Relaxed structures from a DFT study of O on C's site at the Si core of the 30° Shockley partial in SiC (F-43m)

They can include metastable forms and reference structures, such as a clean host or a free molecule. Learned potentials proposed many of the starting structures, and made any amorphous part.

The defect in the dipole's cell (C287OSi288), relaxed in r2SCAN:
576
Lattice="16.4965 -15.1155 0.7512 15.6266 15.1155 -0.6638 0 0 12.3218" pbc="T T T"
Si 20.338 5.349 -0.175
C 9.619 7.209 -0.247
C 20.32 7.228 -0.175
Si 11.414 7.839 -0.169
Si 22.091 7.859 -0.232
Si 13.271 2.823 -0.094
C 13.223 4.708 -0.139
C 18.57 4.715 -0.132
Si 15.003 5.336 -0.122
C 14.988 7.223 -0.127
Si 16.768 7.851 -0.127
C 11.441 9.731 -0.136
C 16.773 9.737 -0.098
Si 13.234 10.364 -0.087
Si 18.55 10.364 -0.121
C 18.57 12.249 -0.068
Si 11.665 0.298 0.037
C 13.294 12.256 -0.008
Si 15.082 12.898 -0.003
C 9.972 -0.364 0.112
Si 9.986 -2.253 0.226
C 22.527 -5.334 0.318
C 24.331 -2.764 0.324
Si 8.252 -4.816 0.364
Si 24.326 -4.689 0.414
C 8.271 -2.995 0.358
C 6.462 -5.391 0.452
Si 4.707 -2.233 0.549
Si 26.161 -2.184 0.682
C 4.735 -0.336 0.659
Si 3.049 0.32 0.746
C 31.687 -0.321 0.85
Si 29.932 0.318 0.905
C 3.236 2.212 0.915
C 26.31 -0.293 0.963
Si 5.058 2.822 0.975
Si 26.522 2.891 1.134
C 5.098 4.715 1.059
C 24.751 2.344 1.245
C 26.545 4.763 1.165
Si 6.904 5.319 1.193
C 7.367 -0.502 1.258
C 8.784 2.144 1.318
C 10.527 4.695 1.339
Si 22.993 5.385 1.277
C 22.982 7.253 1.29
Si 8.712 7.868 1.258
C 19.513 2.204 1.446
Si 10.566 2.805 1.387
Si 21.27 2.842 1.38
C 15.901 4.711 1.424
C 21.234 4.728 1.352
Si 12.316 5.328 1.389
Si 17.675 5.34 1.409
C 12.31 7.218 1.381
C 17.657 7.225 1.406
Si 14.097 7.848 1.415
Si 19.431 7.854 1.375
C 14.113 9.738 1.449
C 19.43 9.734 1.4
C 23.092 -0.31 1.469
Si 19.6 0.318 1.524
C 14.177 2.195 1.468
Si 15.948 2.826 1.464
Si 15.897 10.369 1.457
C 15.942 12.259 1.522
Si 17.725 12.896 1.503
C 12.521 -0.326 1.614
C 17.843 -0.317 1.564
Si 8.999 0.268 1.569
Si 14.275 0.309 1.573
Si 24.729 0.526 1.586
C 14.401 -12.903 1.694
Si 16.185 -12.271 1.673
C 16.231 -10.381 1.73
Si 18.017 -9.753 1.742
C 14.446 -5.347 1.748
Si 16.22 -4.718 1.731
C 16.173 -2.833 1.675
C 21.561 -2.822 1.738
Si 12.605 -2.211 1.7
Si 17.944 -2.201 1.663
Si 12.69 -9.738 1.778
C 12.69 -7.858 1.794
C 18.032 -7.862 1.763
Si 14.465 -7.231 1.763
Si 19.82 -7.235 1.799
C 19.813 -5.344 1.775
Si 10.886 -4.736 1.813
Si 21.6 -4.71 1.824
C 10.851 -2.854 1.777
Si 7.358 -2.304 1.84
Si 23.338 -2.157 1.77
C 23.418 -7.886 1.924
Si 9.134 -7.249 1.893
C 9.123 -5.381 1.906
C 25.226 -5.335 1.988
Si 5.576 -4.763 2.008
C 5.589 -2.891 2.038
Si 27.031 -4.732 2.136
Si 5.798 0.275 2.115
C 27.073 -2.839 2.215
Si 28.89 -2.218 2.282
C 2.191 -0.324 2.28
Si 0.444 0.317 2.332
C 29.032 -0.323 2.423
Si 27.297 0.321 2.511
C 5.989 2.155 2.506
C 27.377 2.223 2.644
Si 25.659 5.384 2.728
Si 7.816 2.745 2.782
Si 23.887 2.947 2.813
C 7.814 4.665 2.77
C 23.875 4.8 2.807
Si 9.607 5.32 2.849
C 9.61 7.23 2.825
Si 22.094 7.868 2.847
C 22.158 2.228 2.921
C 13.22 4.704 2.943
C 18.571 4.717 2.945
Si 20.339 5.355 2.899
C 20.322 7.235 2.901
Si 11.406 7.853 2.906
C 11.422 9.749 2.936
Si 22.216 0.334 3.014
C 11.482 2.182 2.968
C 16.851 2.199 3.011
Si 13.265 2.817 2.989
Si 18.613 2.833 2.981
Si 15.003 5.334 2.96
C 14.99 7.222 2.955
Si 16.771 7.851 2.954
C 16.78 9.74 2.983
Si 13.218 10.37 2.99
Si 18.56 10.369 2.96
C 18.603 12.26 3.012
C 15.185 -0.321 3.115
C 20.478 -0.307 3.09
Si 11.583 0.301 3.13
Si 16.937 0.313 3.09
C 13.259 12.262 3.066
Si 15.059 12.898 3.075
C 17.059 -12.903 3.203
Si 18.856 -12.273 3.214
C 13.505 -2.841 3.236
C 18.848 -2.829 3.229
Si 15.265 -2.206 3.202
Si 20.624 -2.191 3.236
C 9.788 -0.343 3.214
Si 13.528 -12.266 3.253
C 13.566 -10.377 3.302
C 18.905 -10.382 3.283
Si 20.702 -9.76 3.339
Si 15.346 -9.749 3.28
C 15.354 -7.861 3.299
Si 11.801 -7.236 3.347
Si 17.135 -7.233 3.299
C 11.784 -5.359 3.338
C 17.119 -5.346 3.282
Si 13.55 -4.724 3.289
Si 18.9 -4.716 3.296
Si 9.942 -2.22 3.311
C 10.031 -7.867 3.406
C 20.722 -7.862 3.355
Si 22.517 -7.235 3.434
C 22.522 -5.327 3.398
C 24.328 -2.744 3.413
C 6.455 -5.373 3.532
Si 8.217 -4.736 3.451
Si 24.317 -4.671 3.484
C 8.178 -2.818 3.451
Si 4.769 -2.241 3.625
C 4.948 -0.348 3.716
Si 26.173 -2.186 3.751
Si 3.147 0.305 3.809
C 31.656 -0.322 3.935
Si 24.766 0.528 3.948
Si 29.908 0.317 3.993
C 3.261 2.2 3.989
Si 5.073 2.813 4.048
C 26.414 -0.318 4.051
C 5.104 4.712 4.132
Si 26.533 2.901 4.219
C 26.549 4.769 4.248
C 24.776 2.343 4.332
Si 6.906 5.322 4.269
Si 8.706 7.882 4.335
C 8.75 2.128 4.417
C 10.518 4.694 4.418
C 21.227 4.744 4.428
Si 22.99 5.393 4.365
C 22.981 7.259 4.371
C 14.181 2.193 4.546
C 19.502 2.211 4.523
Si 10.552 2.796 4.473
Si 15.951 2.824 4.543
Si 21.254 2.867 4.455
C 15.904 4.71 4.504
Si 12.312 5.328 4.467
Si 17.678 5.339 4.49
C 12.304 7.221 4.456
C 17.658 7.222 4.487
Si 14.094 7.848 4.492
Si 19.432 7.851 4.457
C 14.108 9.739 4.523
C 19.429 9.73 4.484
Si 15.895 10.369 4.533
C 17.821 -0.314 4.645
C 23.178 -0.263 4.568
Si 14.281 0.307 4.636
Si 19.57 0.325 4.609
C 15.935 12.259 4.593
Si 17.724 12.897 4.573
Si 17.917 -2.2 4.741
C 12.53 -0.329 4.662
C 14.393 -12.902 4.776
Si 16.179 -12.269 4.754
C 16.228 -10.38 4.811
Si 18.015 -9.749 4.823
C 18.031 -7.859 4.844
Si 14.464 -7.231 4.845
C 14.443 -5.348 4.831
Si 16.215 -4.718 4.813
C 10.853 -2.859 4.832
C 16.155 -2.835 4.754
C 21.558 -2.805 4.812
Si 12.607 -2.214 4.767
Si 8.927 0.262 4.821
Si 12.692 -9.735 4.86
C 12.691 -7.856 4.878
Si 19.82 -7.231 4.88
C 19.812 -5.338 4.857
Si 10.887 -4.739 4.88
Si 21.598 -4.695 4.903
Si 23.345 -2.13 4.873
C 23.417 -7.882 5.003
Si 9.135 -7.25 4.955
C 9.125 -5.383 4.952
C 25.214 -5.318 5.073
Si 5.574 -4.768 5.1
Si 7.336 -2.296 5.101
Si 27.019 -4.722 5.218
C 5.578 -2.9 5.151
C 27.048 -2.832 5.312
C 2.202 -0.322 5.324
Si 28.868 -2.209 5.367
Si 0.45 0.317 5.387
Si 5.721 0.293 5.368
C 29.004 -0.316 5.524
Si 27.247 0.334 5.605
C 5.956 2.181 5.604
C 7.339 -0.489 5.681
C 27.374 2.228 5.73
Si 25.654 5.387 5.808
Si 7.798 2.761 5.872
Si 23.887 2.91 5.882
C 7.808 4.676 5.851
C 23.878 4.782 5.883
Si 9.605 5.324 5.929
C 9.609 7.238 5.903
Si 22.091 7.861 5.93
Si 22.209 0.396 6.039
C 11.499 2.184 6.044
C 22.137 2.265 5.979
C 13.224 4.709 6.021
C 18.571 4.716 6.029
Si 15.005 5.336 6.038
Si 20.338 5.352 5.984
C 14.989 7.223 6.033
C 20.321 7.23 5.985
Si 16.769 7.85 6.034
Si 11.408 7.854 5.984
C 11.426 9.75 6.01
Si 18.55 10.363 6.039
C 20.472 -0.297 6.14
C 16.85 2.198 6.096
Si 13.272 2.823 6.067
Si 18.614 2.832 6.066
C 16.774 9.736 6.062
Si 13.222 10.369 6.065
C 18.57 12.248 6.092
C 13.262 12.261 6.139
C 15.169 -0.32 6.202
Si 11.666 0.298 6.198
Si 16.93 0.312 6.176
Si 15.067 12.899 6.151
C 17.062 -12.903 6.277
Si 13.524 -12.267 6.337
Si 18.86 -12.273 6.288
C 13.495 -2.837 6.321
C 18.817 -2.825 6.293
Si 15.259 -2.206 6.286
Si 20.584 -2.185 6.285
C 9.973 -0.363 6.274
C 13.566 -10.378 6.384
C 18.907 -10.382 6.358
Si 20.704 -9.763 6.415
Si 15.345 -9.749 6.361
C 15.354 -7.862 6.381
C 20.723 -7.864 6.434
Si 11.797 -7.232 6.428
Si 17.135 -7.233 6.38
C 11.775 -5.352 6.42
C 17.117 -5.346 6.363
Si 13.545 -4.721 6.371
Si 18.896 -4.711 6.375
Si 9.987 -2.253 6.387
C 10.023 -7.854 6.488
Si 22.515 -7.233 6.512
C 22.517 -5.325 6.48
Si 8.253 -4.816 6.525
C 8.273 -2.995 6.52
C 24.283 -2.735 6.511
C 6.463 -5.391 6.613
Si 24.298 -4.649 6.57
Si 4.707 -2.233 6.709
Si 26.112 -2.169 6.841
C 4.735 -0.335 6.82
Si 3.049 0.321 6.907
C 31.682 -0.321 7.009
C 26.298 -0.288 7.113
Si 29.927 0.317 7.06
C 3.237 2.213 7.076
Si 5.059 2.824 7.136
C 5.1 4.718 7.22
Si 26.515 2.888 7.294
C 26.544 4.761 7.327
C 7.368 -0.502 7.419
C 24.745 2.344 7.405
Si 6.905 5.322 7.353
Si 22.993 5.389 7.441
Si 8.71 7.873 7.419
C 8.785 2.146 7.478
Si 10.566 2.808 7.545
Si 21.263 2.857 7.543
C 10.527 4.7 7.493
C 21.231 4.738 7.517
Si 12.316 5.331 7.545
C 12.307 7.223 7.534
C 22.983 7.257 7.453
Si 19.433 7.852 7.538
C 23.019 -0.199 7.561
C 14.179 2.194 7.629
C 19.511 2.208 7.61
Si 15.95 2.825 7.627
C 15.903 4.711 7.585
Si 17.677 5.34 7.572
C 17.658 7.224 7.568
Si 14.096 7.85 7.572
C 14.11 9.741 7.602
C 19.431 9.733 7.561
Si 15.896 10.369 7.613
C 17.837 -0.315 7.729
Si 9 0.268 7.73
Si 14.277 0.308 7.736
Si 19.592 0.322 7.686
Si 24.703 0.517 7.731
C 15.936 12.26 7.675
Si 17.723 12.896 7.66
Si 16.184 -12.271 7.834
C 16.163 -2.834 7.839
C 21.449 -2.819 7.831
Si 17.929 -2.2 7.825
C 12.523 -0.326 7.776
C 14.399 -12.904 7.854
C 16.231 -10.381 7.891
Si 18.018 -9.752 7.903
Si 12.688 -9.739 7.938
C 18.032 -7.862 7.924
Si 14.463 -7.232 7.924
C 14.443 -5.348 7.91
C 19.809 -5.344 7.939
Si 16.216 -4.718 7.894
C 10.853 -2.854 7.939
Si 12.607 -2.211 7.862
Si 23.155 -2.032 7.873
C 12.689 -7.858 7.956
Si 19.82 -7.231 7.959
Si 10.887 -4.736 7.974
Si 21.587 -4.682 7.971
Si 7.359 -2.303 8.001
C 23.419 -7.878 8.083
Si 9.135 -7.248 8.055
C 9.124 -5.38 8.068
C 25.226 -5.303 8.157
Si 5.576 -4.763 8.169
C 5.59 -2.891 8.198
Si 27.039 -4.73 8.292
Si 5.798 0.275 8.275
C 27.046 -2.836 8.388
Si 28.889 -2.213 8.44
C 2.19 -0.324 8.44
Si 0.443 0.317 8.491
C 29.027 -0.323 8.582
Si 27.286 0.309 8.661
C 5.989 2.155 8.666
C 27.372 2.211 8.806
Si 7.816 2.744 8.942
C 7.814 4.664 8.929
Si 25.659 5.383 8.889
Si 23.885 2.946 8.973
C 23.876 4.799 8.97
Si 9.61 5.314 9.007
C 9.614 7.222 8.982
Si 22.094 7.868 9.01
C 11.481 2.182 9.126
C 22.153 2.242 9.089
Si 13.265 2.817 9.149
Si 18.617 2.832 9.148
C 13.22 4.705 9.101
C 18.573 4.717 9.11
Si 15.003 5.334 9.119
Si 20.341 5.353 9.067
C 14.988 7.223 9.113
C 20.322 7.233 9.066
Si 11.411 7.847 9.064
Si 16.77 7.852 9.114
C 11.431 9.745 9.093
C 16.779 9.741 9.141
Si 13.227 10.369 9.148
Si 18.56 10.368 9.119
Si 22.217 0.351 9.159
C 16.853 2.199 9.176
C 13.269 12.262 9.221
C 18.601 12.26 9.17
Si 15.066 12.898 9.231
C 15.188 -0.32 9.281
C 20.485 -0.31 9.254
Si 11.583 0.3 9.291
Si 16.942 0.313 9.258
C 17.06 -12.902 9.363
Si 13.524 -12.271 9.414
Si 18.857 -12.271 9.374
C 18.908 -10.378 9.444
Si 15.345 -9.75 9.441
C 17.119 -5.345 9.444
C 13.508 -2.841 9.402
C 18.841 -2.829 9.395
Si 15.268 -2.206 9.369
Si 20.618 -2.2 9.379
C 9.789 -0.344 9.375
C 13.564 -10.38 9.463
Si 20.706 -9.756 9.5
C 15.354 -7.862 9.461
C 20.732 -7.851 9.515
Si 11.801 -7.237 9.508
Si 17.135 -7.232 9.46
C 11.784 -5.359 9.499
Si 13.551 -4.724 9.451
Si 18.901 -4.714 9.457
Si 9.943 -2.22 9.472
C 10.031 -7.868 9.568
Si 22.532 -7.229 9.595
C 22.562 -5.29 9.564
Si 8.217 -4.736 9.612
C 8.178 -2.818 9.612
C 6.455 -5.373 9.694
Si 24.388 -4.787 9.714
Si 4.768 -2.241 9.785
C 4.947 -0.348 9.876
O 24.708 -3.016 10.02
Si 26.327 -2.225 9.996
Si 3.147 0.305 9.969
C 31.656 -0.322 10.094
Si 24.775 0.503 10.079
C 3.26 2.2 10.149
C 26.412 -0.355 10.222
Si 29.908 0.317 10.154
Si 5.073 2.811 10.209
C 5.105 4.71 10.293
Si 26.533 2.893 10.378
C 26.549 4.763 10.408
Si 6.906 5.315 10.43
C 24.78 2.32 10.485
Si 22.991 5.389 10.528
C 22.981 7.256 10.533
Si 8.724 7.835 10.515
C 8.749 2.126 10.577
Si 10.551 2.792 10.633
Si 21.263 2.852 10.631
C 10.519 4.688 10.577
C 21.23 4.734 10.599
Si 12.312 5.325 10.627
C 12.306 7.218 10.617
C 17.657 7.223 10.648
Si 19.431 7.851 10.619
C 19.428 9.73 10.645
C 23.215 -0.291 10.717
C 14.18 2.194 10.707
C 19.509 2.205 10.692
Si 15.951 2.825 10.705
C 15.902 4.711 10.665
Si 17.677 5.339 10.652
Si 14.095 7.847 10.653
C 14.111 9.739 10.683
Si 15.898 10.369 10.693
Si 17.726 12.897 10.732
C 12.529 -0.329 10.823
C 17.836 -0.316 10.814
Si 14.281 0.308 10.798
Si 19.59 0.319 10.778
C 15.94 12.26 10.752
C 14.393 -12.904 10.935
Si 16.18 -12.269 10.914
C 16.168 -2.833 10.924
C 21.604 -2.821 10.949
Si 12.607 -2.214 10.929
Si 17.936 -2.201 10.912
Si 23.381 -2.15 10.948
C 16.229 -10.379 10.972
Si 12.691 -9.738 11.02
Si 18.017 -9.748 10.983
C 12.691 -7.857 11.039
C 18.034 -7.858 11.004
Si 14.465 -7.231 11.006
Si 19.824 -7.23 11.041
C 14.445 -5.347 10.993
C 19.821 -5.338 11.014
Si 10.887 -4.739 11.041
Si 16.218 -4.718 10.976
C 10.853 -2.859 10.994
Si 8.927 0.26 10.982
Si 9.135 -7.251 11.116
C 9.124 -5.384 11.114
Si 21.609 -4.704 11.068
C 23.422 -7.889 11.165
C 25.255 -5.387 11.264
Si 5.573 -4.768 11.261
C 5.576 -2.9 11.311
Si 7.335 -2.297 11.262
Si 27.058 -4.756 11.399
C 27.137 -2.86 11.511
Si 28.923 -2.216 11.548
C 2.203 -0.322 11.484
Si 0.451 0.317 11.548
Si 5.719 0.292 11.529
C 29.012 -0.319 11.688
C 7.338 -0.49 11.842
Si 27.252 0.328 11.778
C 5.955 2.179 11.765
C 27.376 2.222 11.889
Si 7.796 2.757 12.034
Si 23.896 2.895 12.039
C 7.808 4.67 12.013
C 23.88 4.771 12.041
Si 25.655 5.384 11.968
Si 9.61 5.309 12.096
Si 22.271 0.33 12.237
C 11.498 2.184 12.205
C 22.161 2.217 12.154
Si 18.615 2.83 12.227
C 20.511 -0.309 12.315
Si 16.933 0.312 12.338
C 16.85 2.198 12.257
C 17.062 -12.903 12.437
Si 18.86 -12.274 12.449
Si 15.262 -2.205 12.449
C 15.171 -0.319 12.362
Si 13.526 -12.269 12.498
C 13.567 -10.379 12.545
C 18.907 -10.383 12.519
Si 15.346 -9.749 12.522
C 15.356 -7.861 12.541
Si 17.138 -7.232 12.54
C 17.125 -5.344 12.522
Si 13.546 -4.721 12.531
Si 18.908 -4.714 12.536
C 13.497 -2.836 12.482
C 18.869 -2.828 12.466
Si 20.654 -2.19 12.468
Si 20.704 -9.765 12.577
C 10.022 -7.856 12.648
C 20.724 -7.867 12.594
Si 11.797 -7.233 12.589
C 11.775 -5.352 12.58
Si 22.519 -7.242 12.676
